Relaxed structures: Fm-3m PaAs(100) on Pmmn Cu3Sn(001)

4 cells of PaAs(100) on 3 of Cu3Sn(001), with [011] along [100]; the film is strained by +5.0% and +0.4% in the plane and −0.6% along its normal. The learned potential PET-MAD placed the film on the substrate, for up to three pairs of terminations. DFT then relaxed up to 6 Å on each side of the interface, with the rest of the substrate held and the rest of the film rigid, and the same atoms of each slab alone.

The interface (16 As, 54 Cu, 16 Pa and 18 Sn atoms), relaxed in r2SCAN+rVV10:
104
Lattice="4.282 0 0 0 16.3784 0 0 0 38.4" pbc="T T F"
Sn 2.14 0.001 7.338
Sn 2.14 5.46 7.338
Sn 2.14 10.92 7.338
Cu 2.141 2.728 7.742
Cu 2.141 8.188 7.742
Cu 2.141 13.647 7.742
Cu 0.002 1.388 8.262
Cu 0 4.071 8.264
Cu 0.002 6.847 8.262
Cu 0 9.53 8.264
Cu 0.002 12.307 8.262
Cu 0 14.99 8.264
Cu 2.141 1.312 9.785
Cu 2.141 4.147 9.785
Cu 2.141 6.771 9.785
Cu 2.141 9.606 9.785
Cu 2.141 12.231 9.785
Cu 2.141 15.066 9.785
Cu 4.281 0.001 10.406
Cu 4.281 5.46 10.406
Cu 4.281 10.92 10.406
Sn 0.002 2.73 10.64
Sn 0.002 8.189 10.64
Sn 0.002 13.649 10.64
Sn 2.141 0 12.144
Sn 2.141 5.46 12.144
Sn 2.141 10.919 12.144
Cu 2.141 2.73 12.329
Cu 2.141 8.189 12.329
Cu 2.141 13.649 12.329
Cu 0 1.378 13.022
Cu 0 4.081 13.022
Cu 0 6.838 13.022
Cu 0 9.541 13.022
Cu 0 12.297 13.022
Cu 0 15 13.022
Cu 2.141 1.351 14.508
Cu 2.141 4.108 14.508
Cu 2.141 6.811 14.508
Cu 2.141 9.568 14.508
Cu 2.141 12.27 14.508
Cu 2.141 15.027 14.508
Cu 0 0 15.172
Cu 0 5.455 15.177
Cu 0 10.923 15.177
Sn 0 2.739 15.401
Sn 0 8.189 15.372
Sn 0 13.64 15.4
Sn 2.141 0.001 16.849
Sn 2.141 5.445 16.888
Sn 2.141 10.933 16.889
Cu 2.14 2.736 17.137
Cu 2.141 8.189 17.119
Cu 2.141 13.643 17.133
Cu 4.281 1.313 17.706
Cu 0 6.806 17.701
Cu 0 9.57 17.701
Cu 0 15.065 17.704
Cu 4.281 4.127 17.789
Cu 4.281 12.253 17.787
Cu 2.139 1.265 19.271
Cu 2.14 6.737 19.307
Cu 2.14 9.642 19.308
Cu 2.14 15.111 19.268
Cu 2.139 4.188 19.384
Cu 2.139 12.191 19.383
Cu 4.281 0 20.018
Sn 4.279 2.695 19.964
Cu 4.28 5.471 20.036
Sn 0 8.189 19.986
Cu 4.281 10.908 20.031
Sn 4.28 13.684 19.965
Pa 2.136 2.076 22.287
Pa 2.136 6.186 22.282
Pa 2.136 10.21 22.28
Pa 2.137 14.32 22.287
As 4.277 4.241 22.429
As 4.277 12.155 22.431
As 4.278 0.008 22.455
As 4.277 8.198 22.618
As 2.142 2.062 25.222
As 2.143 6.152 25.229
As 2.143 10.248 25.228
As 2.142 14.338 25.221
Pa 0.002 0.01 25.28
Pa 0.001 4.11 25.273
Pa 0.001 12.29 25.274
Pa 0.004 8.2 25.358
As 4.268 0.01 28.093
As 4.268 4.105 28.093
As 4.268 8.2 28.093
As 4.268 12.294 28.093
Pa 2.132 2.056 28.172
Pa 2.132 6.151 28.172
Pa 2.132 10.245 28.172
Pa 2.132 14.34 28.172
Pa 4.277 4.082 30.815
Pa 4.277 8.176 30.815
Pa 4.277 12.271 30.815
Pa 4.277 16.366 30.815
As 2.13 2.029 31.139
As 2.13 6.124 31.139
As 2.13 10.219 31.139
As 2.13 14.313 31.139

The strained slab of Fm-3m PaAs(100) alone (16 As and 16 Pa atoms), relaxed in r2SCAN+rVV10:
32
Lattice="4.282 0 0 0 16.3784 0 0 0 22.4" pbc="T T F"
As 4.252 0.016 6.722
As 4.252 4.11 6.722
As 4.252 8.205 6.722
As 4.252 12.299 6.722
Pa 2.11 2.063 7.054
Pa 2.111 6.157 7.054
Pa 2.11 10.252 7.054
Pa 2.111 14.346 7.054
Pa 4.25 0.021 9.722
Pa 4.25 4.115 9.722
Pa 4.25 8.21 9.722
Pa 4.25 12.305 9.722
As 2.11 2.068 9.825
As 2.11 6.163 9.825
As 2.11 10.258 9.825
As 2.11 14.352 9.825
As 4.249 0.023 12.584
As 4.249 4.117 12.584
As 4.249 8.212 12.584
As 4.249 12.307 12.584
Pa 2.113 2.069 12.663
Pa 2.113 6.163 12.663
Pa 2.113 10.258 12.663
Pa 2.113 14.353 12.663
Pa 4.258 0 15.306
Pa 4.258 4.094 15.306
Pa 4.258 8.189 15.306
Pa 4.258 12.284 15.306
As 2.111 2.042 15.63
As 2.111 6.137 15.63
As 2.111 10.231 15.63
As 2.111 14.326 15.63
